Relaxed structures from a DFT study of O on N's site next to interstitial H in Si2N2O (Cmc21)

They can include metastable forms, forms that only their symmetry keeps from distorting, and reference structures, such as a clean host or a free molecule. Many lattices were held, and may come from another functional. Learned potentials proposed many of the starting structures, and made any amorphous part.

A supercell with the defect (1 H, 63 N, 33 O and 64 Si atoms, charge +1, net moment 1 μB), relaxed in HSE06:
161
Lattice="4.4423 8.2515 -9.7118 -4.4423 -8.2515 -9.7118 -13.327 -2.7505 0" pbc="T T T"
N -1.952 -0.687 -18.676
Si -11.758 -3.586 -17.01
Si -10.466 -0.836 -17.008
Si -7.32 -0.835 -17.002
Si -1.576 -0.834 -17.004
O -13.33 -3.904 -16.765
O -8.892 -1.152 -16.768
N -11.384 -2.079 -16.251
N -6.395 -2.073 -16.248
N -2.498 -2.075 -16.247
N -6.951 0.679 -16.248
N -1.957 0.672 -16.247
Si -10.459 -4.675 -14.581
Si -7.316 -4.677 -14.576
Si -11.765 -1.927 -14.585
Si -6.018 -1.928 -14.577
Si -2.876 -1.927 -14.577
Si -10.468 0.822 -14.579
Si -7.32 0.822 -14.573
Si -1.582 0.821 -14.576
O -8.889 -4.359 -14.331
O -4.447 -1.608 -14.336
O -8.893 1.137 -14.334
O -0.008 1.136 -14.333
N -10.844 -6.176 -13.814
N -11.382 -3.432 -13.819
N -6.398 -3.433 -13.819
N -2.505 -3.436 -13.82
N -10.853 -0.684 -13.82
N -6.932 -0.68 -13.823
N -1.954 -0.686 -13.819
N -6.395 2.07 -13.827
N -2.498 2.068 -13.82
Si -10.47 -6.341 -12.152
Si -11.771 -3.585 -12.162
Si -2.884 -3.586 -12.151
Si -10.457 -0.826 -12.161
Si -7.309 -0.827 -12.156
Si -6.017 1.919 -12.151
Si -2.874 1.922 -12.15
Si -7.319 -6.333 -12.146
Si -6.028 -3.58 -12.148
Si -1.587 -0.835 -12.149
Si -1.579 4.672 -12.147
Si 1.563 4.669 -12.148
O -8.899 -6.634 -11.892
O -13.335 -3.896 -11.894
O -4.457 -3.903 -11.905
O -8.888 -1.142 -11.946
O -4.445 1.595 -11.912
O -0.007 4.347 -11.901
N -15.289 -7.579 -11.397
N -11.391 -7.572 -11.388
N -10.856 -4.82 -11.377
N -6.956 -4.821 -11.387
N -11.362 -2.092 -11.375
N -6.406 -2.074 -11.391
N -2.505 -2.078 -11.395
N -10.852 0.663 -11.386
N -6.942 0.679 -11.395
N -1.946 0.679 -11.394
N -6.389 3.428 -11.399
N -2.499 3.428 -11.393
N 1.947 6.172 -11.391
Si -16.202 -10.183 -9.726
Si -14.923 -7.434 -9.724
Si -11.787 -7.436 -9.723
Si -6.019 -7.434 -9.722
Si -10.426 -4.738 -9.743
Si -7.302 -4.685 -9.713
H -8.877 -2.068 -9.71
Si -11.762 -1.871 -9.746
Si -6.032 -1.927 -9.721
Si -2.894 -1.942 -9.727
Si -10.462 0.835 -9.723
Si -7.31 0.826 -9.721
Si -1.601 0.803 -9.721
Si -6.017 3.575 -9.724
Si -2.868 3.577 -9.722
Si -1.577 6.328 -9.72
Si 1.568 6.326 -9.721
O -13.35 -7.106 -9.482
O -4.448 -7.112 -9.487
O -4.46 -1.62 -9.485
O -8.89 1.12 -9.478
O -4.442 3.88 -9.477
O -0.004 6.647 -9.479
O -8.898 -4.388 -9.435
O 0.005 1.011 -9.444
N -15.284 -8.94 -8.967
N -11.379 -8.925 -8.961
N -6.938 -6.189 -8.964
N -6.408 -3.432 -8.958
N -2.511 -3.441 -8.966
N -6.924 -0.672 -8.955
N -1.994 -0.69 -8.968
N -6.399 2.071 -8.966
N -2.467 2.073 -8.962
N -6.939 4.816 -8.969
N -1.955 4.823 -8.963
N 1.942 4.815 -8.963
N -10.893 -6.161 -8.949
O -11.325 -3.423 -8.948
N -10.858 -0.683 -8.949
Si -10.466 -6.345 -7.285
Si -7.312 -6.335 -7.292
Si -6.023 -3.579 -7.287
Si -2.876 -3.589 -7.292
Si -10.455 -0.812 -7.278
Si -7.307 -0.824 -7.287
Si -1.597 -0.837 -7.308
Si -6.013 1.92 -7.296
Si -2.864 1.919 -7.293
Si -1.58 4.671 -7.292
Si 1.563 4.675 -7.29
O -13.319 -3.913 -7.183
Si -11.758 -3.586 -7.24
O -8.894 -6.651 -7.076
O -8.888 -1.144 -7.059
O -4.438 1.596 -7.067
O -0.007 4.347 -7.054
O -4.45 -3.892 -7.047
N -11.382 -2.077 -6.552
N -15.284 -7.582 -6.538
N -10.822 -4.817 -6.547
N -6.943 -4.827 -6.536
N -6.401 -2.074 -6.532
N -2.478 -2.085 -6.532
N -10.842 0.68 -6.532
N -6.935 0.681 -6.532
N -1.941 0.668 -6.541
N -6.39 3.426 -6.538
N -2.495 3.424 -6.534
Si -10.451 -4.675 -4.855
Si -7.308 -4.675 -4.863
Si -11.759 -1.921 -4.86
Si -6.016 -1.923 -4.862
Si -2.87 -1.929 -4.863
Si -10.462 0.83 -4.859
Si -7.316 0.827 -4.863
Si -1.581 0.822 -4.863
O -8.884 -4.351 -4.628
O -4.442 -1.603 -4.632
O -8.889 1.147 -4.624
O -0.003 1.145 -4.643
N -11.389 -3.435 -4.12
N -6.391 -3.431 -4.107
N -2.5 -3.437 -4.106
N -10.831 -0.686 -4.116
N -6.936 -0.678 -4.106
N -1.947 -0.686 -4.11
N -2.503 2.064 -4.107
Si -11.759 -3.585 -2.439
Si -10.464 -0.834 -2.438
Si -7.318 -0.834 -2.438
Si -1.578 -0.834 -2.436
O -13.331 -3.903 -2.199
O -8.89 -1.148 -2.197
N -11.384 -2.077 -1.687
N -6.395 -2.071 -1.679
N -1.96 0.673 -1.681
